Relaxed structures from a DFT study of an N vacancy near the interface of SiO2 on GaN(1-100)

They can include metastable forms and reference structures, such as a clean host or a free molecule. Learned potentials proposed many of the starting structures, and made any amorphous part.

A periodic cell (Ga80H4N79O70Si35, charge -4, net moment 1 μB), relaxed in r2SCAN:
268
Lattice="12.7344 0 0 0 10.3688 0 -0.7418 0.9081 25.2844" pbc="T T T"
N 10.876 4.727 0.388
Ga 10.882 2.752 0.593
N 4.496 5.007 0.61
Ga 10.904 7.953 0.636
Ga 1.383 8.093 0.614
N 10.852 9.907 0.623
N 1.465 10.072 0.572
Ga 1.36 2.837 0.673
N 7.679 4.604 0.709
N 1.36 4.791 0.658
Ga 7.726 8.002 0.656
Ga 4.571 8.12 0.813
N 7.737 9.931 0.878
N 4.646 10.055 0.876
Ga 4.596 3.025 1.127
Ga 7.646 2.635 1.223
Ga 12.515 0.277 1.481
Ga 9.29 5.352 1.542
Ga 12.452 5.447 1.463
N 12.485 2.218 1.56
Ga 2.932 5.536 1.598
N 9.331 7.304 1.6
N 12.528 7.403 1.557
N 2.907 7.477 1.648
Ga 9.345 0.222 1.725
Ga 2.994 0.319 1.704
N 9.487 2.143 1.749
N 2.846 2.234 1.684
Ga 6.126 5.432 1.656
N 6.164 7.385 1.666
Ga 6.242 0.372 1.915
Ga 6.025 2.832 3.146
N 12.479 4.802 3.332
Ga 12.482 2.835 3.405
N 2.937 4.826 3.424
N 9.332 4.771 3.409
Ga 9.317 7.974 3.438
Ga 12.506 8.027 3.402
N 12.511 9.991 3.351
Ga 9.322 2.811 3.529
Ga 2.951 2.858 3.49
N 6.147 4.852 3.496
Ga 2.933 8.044 3.49
Ga 6.157 7.97 3.513
N 9.334 9.924 3.517
N 2.948 9.99 3.498
N 6.149 9.88 3.646
Ga 1.331 5.441 4.325
Ga 10.914 5.425 4.327
N 10.929 7.375 4.342
Ga 10.935 0.242 4.356
Ga 1.341 0.27 4.354
Ga 4.553 0.255 4.43
Ga 7.739 0.255 4.445
N 1.324 2.221 4.375
N 4.537 2.192 4.401
N 7.718 2.191 4.415
N 10.945 2.192 4.411
Ga 4.542 5.43 4.38
Ga 7.742 5.402 4.385
N 1.332 7.393 4.372
N 4.518 7.38 4.398
N 7.766 7.353 4.415
Ga 1.346 2.846 6.204
Ga 4.563 2.833 6.207
Ga 7.715 2.826 6.215
Ga 10.906 2.839 6.225
N 1.339 4.802 6.175
N 4.541 4.789 6.222
N 7.738 4.782 6.233
N 10.903 4.793 6.182
Ga 1.35 8.024 6.211
Ga 4.54 8.019 6.233
Ga 7.732 8.015 6.239
Ga 10.902 8.019 6.178
N 1.348 9.982 6.189
N 10.916 9.973 6.193
N 4.533 9.967 6.256
N 7.739 9.962 6.274
N 2.943 2.2 7.109
N 12.494 2.204 7.131
Ga 2.94 5.436 7.115
Ga 6.14 5.426 7.145
Ga 9.322 5.424 7.143
Ga 12.487 5.437 7.118
N 2.941 7.386 7.135
N 9.336 7.378 7.143
N 12.478 7.383 7.091
Ga 2.94 10.614 7.136
Ga 9.332 10.617 7.141
Ga 12.499 10.622 7.108
N 6.138 2.19 7.16
N 9.321 2.202 7.167
N 6.134 7.378 7.154
Ga 6.128 10.603 7.159
Ga 2.954 2.841 8.933
N 2.94 4.79 8.943
Ga -0.251 8.03 8.925
N -0.245 9.983 8.924
Ga -0.253 2.849 8.951
Ga 6.132 2.835 8.983
Ga 9.303 2.84 9.003
N -0.259 4.792 8.958
N 6.144 4.786 8.988
N 9.319 4.789 8.991
Ga 2.945 8.006 9.005
Ga 6.108 8.003 9.018
Ga 9.327 8.021 8.979
N 2.94 9.967 8.96
N 6.123 9.96 8.985
N 9.322 9.978 8.973
N 1.347 2.203 9.812
N 1.294 7.385 9.797
N 4.537 2.164 9.858
N 10.904 2.209 9.913
Ga 4.527 5.446 9.89
Ga 7.73 5.407 9.941
Ga 10.905 5.425 9.923
Ga 1.349 5.465 9.867
N 7.74 7.359 9.878
N 10.924 7.375 9.895
Ga 1.347 10.609 9.863
Ga 4.522 10.561 9.925
Ga 7.709 10.617 9.877
Ga 10.927 10.618 9.867
N 7.711 2.209 9.951
N 4.536 7.379 9.952
Ga 1.366 2.878 11.601
Ga 4.52 2.838 11.655
Ga 10.919 2.866 11.743
N 1.372 4.835 11.687
N 4.539 4.777 11.684
Ga 1.608 8.012 11.705
Ga 7.747 8.016 11.684
Ga 11.012 8.004 11.718
N 1.328 9.997 11.656
N 7.715 9.972 11.679
N 10.942 9.956 11.671
Ga 7.675 2.843 11.812
N 7.752 4.784 11.808
N 10.893 4.81 11.783
N 4.515 9.944 11.754
Ga 4.218 7.984 11.952
N 2.914 2.192 12.505
Ga 9.33 10.587 12.544
N -0.198 2.155 12.58
N 9.319 2.155 12.614
N 9.383 7.436 12.628
Ga -0.207 10.536 12.629
N 6.065 2.122 12.727
Ga -0.189 5.393 12.699
Ga 6.09 5.429 12.682
Ga 2.984 5.468 12.749
N 6.303 7.341 12.73
Ga 6.108 10.497 12.678
Ga 2.898 10.565 12.679
Ga 9.324 5.461 12.785
N -0.183 7.334 12.811
H 9.36 2.418 13.6
N 3.602 7.054 13.57
Si 2.828 2.807 14.141
Si -0.001 2.761 14.199
O -0.233 4.344 14.219
O 2.73 4.379 14.169
O 5.913 4.402 14.198
Si 9.39 8.211 14.225
O -0.158 9.624 14.228
O 9.374 9.81 14.167
H 2.838 10.179 14.156
Si 5.699 2.826 14.309
Si 6.545 7.991 14.348
O 6.23 9.569 14.25
Si 12.299 8.057 14.414
O 9.35 4.994 14.578
O 1.44 2.227 14.768
O 4.219 2.325 14.813
O 8.046 7.689 14.941
O 10.764 7.724 14.909
O 11.6 1.956 15.041
Si 4.029 7.239 15.171
O 6.617 2.16 15.441
O 5.647 7.153 15.392
O 0.345 7.357 15.671
O 3.785 8.745 15.854
Si 9.269 4.716 16.15
O 3.314 6.173 16.168
Si 11.327 2.337 16.572
O 10.307 3.555 16.606
O 7.823 4.143 16.6
Si 7.191 2.693 16.836
O 8.208 1.498 17.16
O 9.553 5.895 17.224
O -0.022 2.793 17.267
Si 0.22 7.505 17.288
O 10.757 1.068 17.405
Si 3.968 9.112 17.406
O 0.478 9.084 17.566
Si 2.955 6.358 17.716
O 2.864 10.27 17.726
O 1.354 6.529 17.925
O 6.182 2.848 18.082
O 11.582 7.156 18.07
O 5.359 9.618 18.097
Si 9.347 1.135 18.198
O 3.676 7.724 18.219
O 3.536 5.102 18.542
Si 1.465 9.96 18.479
Si 10.168 6.541 18.559
Si 0.414 2.499 18.789
O 9.011 10.113 18.871
O 0.76 0.941 18.972
O 1.673 3.4 19.119
O 9.069 7.6 19.084
O 9.422 2.315 19.307
Si 5.734 2.49 19.585
O 4.134 2.697 19.582
Si 3.099 3.927 19.557
O 1.822 9.054 19.744
Si 5.683 9.79 19.693
O 11.973 2.946 19.787
O 10.416 5.614 19.895
Si 8.618 8.923 19.865
O 6.081 0.966 19.96
O 7.006 8.927 20.113
Si 10.589 2.434 20.428
O 4.363 9.438 20.59
O 6.44 3.413 20.711
O 10.867 0.942 20.947
O 3.195 7.126 20.863
Si 2.922 8.708 20.858
O 3.032 4.525 21.049
O 8.121 5.377 21.126
O 5.382 5.748 21.242
O 9.484 9.093 21.233
Si 9.729 5.128 21.3
O 10.066 3.544 21.469
Si 6.663 4.782 21.545
Si 3.787 5.837 21.6
O -0.626 9.043 21.77
Si 10.751 9.945 21.813
O 2.117 9.114 22.188
O 10.331 5.822 22.662
Si 0.63 9.318 22.808
O 6.691 4.595 23.146
O 0.414 10.912 23.088
O 3.364 5.908 23.153
O 10.558 10.476 23.311
O 8.212 11.157 23.788
O 5.441 0.884 23.912
O 2.689 1.134 23.878
O 8.228 6.514 23.898
Si 9.83 6.474 24.091
O 5.607 6.734 24.054
O 0.538 8.453 24.157
Si 9.75 1.085 24.288
Si 1.117 1.373 24.268
O 10.132 2.639 24.337
O 0.693 2.911 24.329
Si 6.862 5.76 24.274
O 10.352 7.959 24.323
Si 4.018 6.729 24.383
H 7.026 8.671 24.432
O 3.593 8.266 24.454
Si 6.887 1.257 24.603
Si 4.078 1.458 24.636
O 7.022 2.818 24.842
O 4.194 3.036 24.845
H 0.661 6.045 24.981

A periodic cell (Ga80H4N79O70Si35, charge -3), relaxed in r2SCAN:
268
Lattice="12.7344 0 0 0 10.3688 0 -0.7418 0.9081 25.2844" pbc="T T T"
N 10.889 4.667 0.416
Ga 10.892 2.693 0.594
N 4.495 4.962 0.625
Ga 7.771 7.928 0.628
Ga 10.918 7.893 0.65
Ga 1.401 8.077 0.608
N 10.895 9.851 0.62
N 1.515 10.062 0.569
Ga 1.38 2.82 0.692
N 1.373 4.77 0.67
N 7.631 4.412 0.766
Ga 4.602 8.115 0.819
N 7.824 9.853 0.809
N 4.718 10.077 0.89
Ga 7.631 2.429 1.127
Ga 4.618 3.025 1.162
Ga 12.55 0.241 1.486
Ga 12.462 5.413 1.48
N 12.504 2.182 1.57
Ga 9.287 5.265 1.553
Ga 2.931 5.531 1.608
N 9.341 7.229 1.611
N 12.554 7.372 1.56
N 2.934 7.475 1.649
Ga 9.4 0.166 1.715
Ga 3.027 0.305 1.709
N 2.895 2.229 1.701
Ga 6.133 5.417 1.664
N 6.192 7.365 1.662
Ga 6.375 0.326 1.833
N 9.469 2.101 1.752
Ga 5.962 2.895 3.308
N 12.489 4.776 3.345
Ga 12.479 2.811 3.414
N 9.336 4.743 3.428
N 2.946 4.821 3.434
Ga 9.337 7.942 3.447
Ga 12.522 8.002 3.412
N 12.529 9.964 3.355
Ga 9.337 2.791 3.527
Ga 2.921 2.853 3.518
N 6.151 4.861 3.516
Ga 2.938 8.039 3.498
Ga 6.171 7.99 3.502
N 9.348 9.9 3.517
N 2.96 9.985 3.5
N 6.162 9.933 3.584
Ga 1.334 5.427 4.343
Ga 10.929 5.404 4.341
Ga 1.345 0.249 4.369
Ga 4.555 0.244 4.433
Ga 10.955 0.211 4.371
Ga 7.755 0.254 4.43
N 1.316 2.201 4.392
N 4.505 2.185 4.438
N 7.669 2.21 4.356
N 10.94 2.164 4.42
Ga 7.759 5.412 4.396
Ga 4.535 5.451 4.4
N 1.347 7.38 4.396
N 4.537 7.398 4.405
N 7.766 7.359 4.416
N 10.95 7.355 4.368
Ga 1.342 2.832 6.223
Ga 4.549 2.835 6.241
Ga 7.718 2.828 6.198
Ga 10.921 2.823 6.235
N 1.349 4.787 6.193
N 4.544 4.791 6.234
N 7.75 4.78 6.235
N 10.925 4.778 6.197
Ga 1.36 8.013 6.241
Ga 7.752 8.015 6.241
Ga 10.942 8 6.216
N 1.358 9.968 6.208
N 10.942 9.953 6.215
Ga 4.541 8.018 6.251
N 4.543 9.965 6.258
N 7.752 9.968 6.259
N 2.941 2.191 7.133
Ga 2.94 5.428 7.134
Ga 6.151 5.425 7.14
Ga 9.342 5.413 7.146
Ga 12.503 5.422 7.144
N 9.353 7.367 7.149
Ga 2.944 10.607 7.147
Ga 6.143 10.607 7.149
Ga 9.351 10.606 7.141
N 6.146 2.192 7.152
N 9.318 2.192 7.151
N 12.499 2.184 7.162
N 2.947 7.38 7.189
N 6.143 7.377 7.156
N 12.52 7.372 7.187
Ga 12.516 10.598 7.15
Ga -0.238 2.831 8.98
Ga 2.95 2.831 8.951
Ga 6.154 2.839 8.974
Ga 9.322 2.829 8.993
N -0.234 4.785 8.994
N 2.943 4.788 8.973
N 6.157 4.791 8.989
N 9.342 4.779 8.996
Ga -0.192 8.008 9.039
Ga 2.945 8.017 9.047
Ga 6.132 8.012 8.994
Ga 9.359 8.013 8.976
N -0.217 9.959 8.988
N 2.948 9.964 8.984
N 6.137 9.963 8.979
N 9.342 9.969 8.982
N 1.361 2.168 9.858
N 4.555 2.178 9.857
N 7.728 2.208 9.946
N 10.912 2.196 9.938
Ga 4.545 5.441 9.869
Ga 7.755 5.404 9.923
Ga 10.917 5.409 9.945
Ga 1.358 5.453 9.903
N 7.754 7.357 9.865
Ga 1.37 10.573 9.926
Ga 4.54 10.587 9.898
Ga 7.728 10.621 9.864
Ga 10.934 10.605 9.898
N 4.544 7.389 9.984
N 10.94 7.362 9.951
N 1.386 7.394 10.069
Ga 4.543 2.849 11.643
Ga 1.368 2.868 11.625
Ga 7.763 8.032 11.644
N 1.348 4.828 11.724
N 4.553 4.804 11.683
N 4.525 9.96 11.732
N 7.713 9.978 11.677
N 10.939 9.953 11.726
Ga 7.704 2.837 11.793
Ga 10.929 2.848 11.766
N 7.777 4.78 11.8
N 10.894 4.797 11.815
Ga 10.951 8.003 11.764
N 1.377 9.934 11.764
Ga 4.553 8.019 11.851
Ga 1.415 8.002 12
N 2.945 2.231 12.525
N -0.172 2.145 12.621
N 9.324 2.151 12.645
Ga 6.137 5.381 12.645
N 6.246 7.338 12.638
Ga 9.316 10.586 12.584
N 6.079 2.143 12.716
Ga -0.222 5.371 12.747
Ga 2.972 5.434 12.652
N 9.314 7.427 12.667
Ga -0.211 10.54 12.687
Ga 6.125 10.545 12.659
Ga 2.953 10.613 12.713
Ga 9.329 5.443 12.804
N -0.256 7.323 12.929
N 3.129 7.37 13.183
H 9.345 2.431 13.627
Si 0.038 2.767 14.237
Si 2.896 2.873 14.157
O 5.99 4.419 14.195
O 2.883 4.46 14.162
O 6.098 9.552 14.207
O 9.179 9.789 14.2
H 2.889 10.303 14.198
Si 5.756 2.844 14.303
O -0.205 4.346 14.27
Si 6.381 7.978 14.273
Si 9.224 8.192 14.262
O -0.241 9.626 14.289
Si 12.145 8.081 14.517
O 9.411 5.035 14.604
O 1.508 2.316 14.797
O 4.277 2.37 14.834
Si 3.659 7.474 14.921
O 7.84 7.626 14.922
O 5.246 7.103 15.028
O 10.602 7.76 14.974
O 11.66 1.934 15.073
O 6.708 2.155 15.389
O 3.683 8.92 15.722
O 0.166 7.408 15.784
O 2.888 6.446 15.913
Si 9.328 4.723 16.169
Si 11.366 2.329 16.598
O 10.354 3.551 16.612
O 7.88 4.143 16.583
Si 7.245 2.692 16.802
O 8.222 1.477 17.166
O 0.02 2.784 17.281
O 9.608 5.892 17.254
Si 3.908 9.185 17.31
O 10.782 1.07 17.428
Si 0.1 7.615 17.395
Si 2.797 6.447 17.534
O 0.403 9.194 17.614
O 2.815 10.328 17.687
O 6.188 2.897 17.991
O 1.249 6.626 17.977
O 3.631 7.749 18.026
O 5.311 9.644 18.015
Si 9.36 1.098 18.201
O 3.423 5.134 18.241
O 11.483 7.303 18.215
Si 1.447 10.034 18.503
Si 10.114 6.547 18.632
Si 0.41 2.559 18.828
O 9.072 10.035 18.811
O 0.818 1.024 19.063
O 8.937 7.526 19.144
O 1.598 3.543 19.172
O 9.385 2.252 19.338
O 4.084 2.778 19.371
Si 3.085 4.039 19.394
Si 5.68 2.562 19.475
Si 5.655 9.859 19.612
O 1.833 9.081 19.722
O 11.914 2.968 19.769
O 6.029 1.041 19.854
O 10.401 5.597 19.937
Si 8.595 8.92 19.859
O 6.981 9.023 20.068
Si 10.567 2.406 20.44
O 4.351 9.528 20.53
O 6.339 3.489 20.626
O 3.259 7.205 20.813
Si 2.938 8.771 20.837
O 10.893 0.922 20.95
O 3.169 4.64 20.88
O 8.127 5.338 21.178
O 5.464 5.883 21.238
O 9.492 9.088 21.213
Si 9.729 5.088 21.34
O 10.045 3.501 21.493
Si 6.641 4.795 21.532
Si 3.862 5.923 21.545
O -0.581 9.036 21.74
Si 10.779 9.914 21.795
O 2.151 9.138 22.184
O 10.338 5.773 22.695
Si 0.656 9.325 22.798
O 6.582 4.525 23.123
O 3.417 5.921 23.099
O 0.473 10.923 23.082
O 10.647 10.411 23.313
O 8.293 11.028 23.719
O 5.489 0.864 23.893
O 2.75 1.184 23.897
O 8.214 6.341 23.971
Si 9.822 6.398 24.127
O 5.634 6.67 24.149
O 0.552 8.456 24.144
Si 9.809 1.012 24.274
Si 1.164 1.378 24.27
O 10.177 2.569 24.342
O 0.736 2.914 24.342
Si 6.829 5.612 24.314
O 10.302 7.899 24.333
Si 4.032 6.689 24.389
H 7.062 8.576 24.408
Si 6.98 1.172 24.522
O 3.618 8.229 24.473
Si 4.151 1.467 24.642
O 7.212 2.732 24.72
O 4.338 3.037 24.907
H 0.665 6.015 24.989

A periodic cell (Ga80H4N79O70Si35, charge -2, net moment 1 μB), relaxed in r2SCAN:
268
Lattice="12.7344 0 0 0 10.3688 0 -0.7418 0.9081 25.2844" pbc="T T T"
N 10.913 4.757 0.409
Ga 10.932 2.786 0.616
Ga 1.38 8.028 0.619
Ga 10.91 7.989 0.635
N 10.8 9.945 0.626
N 1.411 10.016 0.588
Ga 1.402 2.798 0.666
N 4.629 4.703 0.69
N 7.768 4.688 0.724
N 1.406 4.751 0.656
Ga 7.695 8.096 0.691
N 4.504 9.913 0.736
Ga 4.513 7.993 0.754
Ga 4.652 2.631 0.934
N 7.601 10.065 0.96
Ga 7.704 2.839 1.364
Ga 12.488 0.267 1.493
Ga 12.5 5.445 1.471
N 12.523 2.212 1.579
Ga 3.002 5.42 1.596
Ga 9.359 5.429 1.561
N 9.325 7.376 1.612
N 12.521 7.399 1.577
Ga 2.937 0.255 1.683
Ga 9.299 0.253 1.74
N 2.896 2.197 1.705
N 9.499 2.173 1.745
Ga 6.194 5.441 1.667
N 2.903 7.373 1.667
N 6.139 7.381 1.654
Ga 5.934 0.419 1.809
N 12.525 4.801 3.345
Ga 12.551 2.836 3.418
Ga 6.36 2.874 3.403
N 2.987 4.803 3.445
N 9.376 4.799 3.425
Ga 12.534 8.024 3.42
N 12.53 9.986 3.366
Ga 3.011 2.846 3.501
N 6.167 4.855 3.511
Ga 2.951 8.02 3.489
Ga 6.157 8.032 3.487
Ga 9.355 8.001 3.462
N 9.361 9.948 3.53
N 2.971 9.975 3.495
Ga 9.421 2.833 3.554
N 6.149 9.982 3.571
Ga 1.372 5.435 4.335
Ga 7.769 0.241 4.446
Ga 10.972 0.243 4.381
Ga 1.364 0.258 4.365
Ga 4.563 0.284 4.428
N 1.392 2.211 4.391
N 4.661 2.239 4.364
N 11.017 2.196 4.433
Ga 7.784 5.444 4.393
Ga 10.968 5.435 4.35
Ga 4.567 5.452 4.397
N 1.359 7.387 4.404
N 4.549 7.404 4.41
N 7.765 7.393 4.405
N 10.962 7.385 4.383
N 7.858 2.176 4.518
Ga 1.39 2.845 6.217
Ga 4.613 2.853 6.204
N 1.38 4.801 6.192
N 4.578 4.806 6.236
N 7.783 4.801 6.239
N 10.957 4.797 6.205
Ga 1.383 8.026 6.241
Ga 4.56 8.037 6.246
Ga 7.766 8.021 6.247
Ga 10.965 8.021 6.228
N 1.379 9.981 6.209
N 10.963 9.974 6.224
Ga 7.794 2.843 6.293
Ga 10.969 2.84 6.251
N 4.561 9.989 6.254
N 7.768 9.966 6.275
N 2.999 2.208 7.112
Ga -0.198 5.436 7.146
Ga 2.972 5.44 7.129
Ga 6.179 5.439 7.145
Ga 2.967 10.623 7.145
N -0.184 2.199 7.166
N 6.183 2.206 7.169
N 9.39 2.203 7.209
Ga 9.374 5.431 7.154
N -0.189 7.388 7.197
N 2.969 7.394 7.19
N 6.157 7.389 7.16
N 9.375 7.383 7.153
Ga -0.192 10.614 7.154
Ga 6.163 10.62 7.153
Ga 9.372 10.617 7.153
Ga 2.987 2.842 8.939
Ga -0.204 2.842 8.984
Ga 6.179 2.85 8.988
Ga 9.364 2.842 9.033
N -0.208 4.797 8.994
N 2.97 4.799 8.968
N 6.185 4.802 8.994
N 9.368 4.792 9.005
Ga -0.168 8.021 9.046
Ga 2.968 8.03 9.044
Ga 6.154 8.024 8.996
Ga 9.38 8.024 8.981
N -0.193 9.971 8.992
N 2.97 9.977 8.982
N 6.158 9.974 8.983
N 9.364 9.978 8.992
N 1.397 2.181 9.851
N 4.58 2.189 9.864
Ga 4.571 5.449 9.869
Ga 7.781 5.413 9.933
Ga 1.385 5.46 9.901
N 7.775 7.366 9.864
Ga 1.394 10.585 9.927
Ga 4.562 10.599 9.9
Ga 7.749 10.631 9.871
Ga 10.958 10.614 9.907
N 7.754 2.218 9.96
N 10.954 2.204 9.954
Ga 10.945 5.419 9.95
N 4.563 7.398 9.979
N 10.963 7.372 9.95
N 1.413 7.403 10.072
Ga 1.391 2.872 11.624
Ga 7.782 8.039 11.645
Ga 4.562 2.853 11.654
N 1.369 4.834 11.718
N 4.574 4.809 11.68
N 4.544 9.967 11.729
N 7.731 9.985 11.68
N 10.958 9.956 11.731
Ga 7.724 2.842 11.812
Ga 10.955 2.853 11.78
N 7.798 4.785 11.807
N 10.917 4.801 11.812
Ga 4.579 8.029 11.841
Ga 10.966 8.007 11.766
N 1.397 9.938 11.761
Ga 1.426 8.011 12
N 2.961 2.231 12.523
N -0.147 2.147 12.618
Ga 2.991 5.426 12.645
N 6.26 7.343 12.626
Ga 9.335 10.59 12.591
N 6.097 2.149 12.728
N 9.348 2.155 12.652
Ga 6.156 5.385 12.651
N 9.33 7.426 12.662
Ga -0.19 10.543 12.692
Ga 2.972 10.617 12.714
Ga 6.142 10.553 12.664
Ga -0.202 5.369 12.75
Ga 9.355 5.442 12.814
N -0.237 7.323 12.912
N 3.124 7.375 13.134
H 9.374 2.432 13.635
Si 0.047 2.76 14.243
Si 2.901 2.871 14.157
O 5.998 4.423 14.195
O 2.888 4.457 14.15
O 6.104 9.552 14.203
O 9.181 9.788 14.199
H 2.906 10.297 14.196
Si 5.76 2.849 14.322
O -0.189 4.34 14.266
Si 6.386 7.979 14.266
Si 9.231 8.191 14.26
O -0.213 9.615 14.281
Si 12.159 8.072 14.507
O 9.477 5.011 14.6
O 1.518 2.31 14.796
O 4.278 2.37 14.832
Si 3.647 7.477 14.89
O 7.844 7.617 14.908
O 5.233 7.102 14.988
O 10.614 7.761 14.959
O 11.665 1.912 15.056
O 6.676 2.16 15.43
O 0.174 7.361 15.748
O 3.66 8.907 15.711
O 2.869 6.43 15.846
Si 9.384 4.689 16.168
O 7.922 4.125 16.545
Si 11.373 2.25 16.601
O 10.41 3.518 16.623
Si 7.263 2.698 16.825
O 8.228 1.467 17.151
O 0.042 2.618 17.298
O 9.639 5.861 17.251
Si 3.89 9.132 17.31
O 10.752 0.987 17.397
Si 0.108 7.559 17.363
Si 2.793 6.38 17.468
O 0.423 9.133 17.573
O 2.802 10.266 17.721
O 1.247 6.545 17.924
O 3.639 7.667 17.985
O 5.285 9.602 18.008
O 6.274 2.942 18.065
O 3.417 5.045 18.129
Si 9.347 1.069 18.2
O 11.491 7.292 18.189
Si 1.443 9.918 18.531
Si 10.127 6.541 18.624
Si 0.447 2.421 18.846
O 8.979 10.035 18.831
O 0.798 0.877 19.148
O 1.697 3.349 19.103
O 8.935 7.514 19.115
O 9.431 2.256 19.302
Si 3.108 4.016 19.352
Si 5.785 2.549 19.546
O 4.207 2.856 19.505
Si 5.603 9.834 19.608
O 1.841 8.875 19.678
O 6.06 0.995 19.83
O 11.978 2.903 19.792
Si 8.511 8.882 19.842
O 10.457 5.618 19.936
O 6.894 8.934 20.048
Si 10.593 2.39 20.431
O 4.261 9.603 20.514
O 6.527 3.354 20.743
O 3.019 4.763 20.766
O 10.845 0.89 20.945
Si 2.902 8.759 20.883
O 8.182 5.357 21.136
O 3.432 7.271 21.08
O 9.352 9.077 21.221
Si 9.781 5.102 21.331
O 5.466 5.668 21.271
O 10.091 3.51 21.473
Si 6.754 4.724 21.574
Si 3.877 5.832 21.591
O 11.951 8.972 21.823
Si 10.618 9.915 21.82
O 1.967 9.165 22.123
O 10.371 5.791 22.702
Si 0.5 9.277 22.811
O 3.463 5.63 23.145
O 0.179 10.852 23.143
O 6.853 4.56 23.185
O 10.3 10.481 23.286
O 2.532 11.216 23.75
O 5.379 0.857 23.885
O 8.092 1.1 23.905
O 8.271 6.592 23.908
Si 9.877 6.499 24.101
O 5.628 6.661 24.07
O 0.523 8.403 24.159
Si 9.679 1.171 24.306
Si 1.023 1.274 24.253
O 0.712 2.835 24.346
Si 6.947 5.771 24.278
O 10.402 7.981 24.338
O 10.173 2.694 24.353
Si 4.054 6.445 24.411
Si 3.904 1.296 24.465
O 3.794 2.89 24.528
O 3.462 7.922 24.522
H 7.026 8.802 24.458
Si 6.716 1.396 24.689
H 0.707 6.016 24.982
O 6.531 2.932 25.07
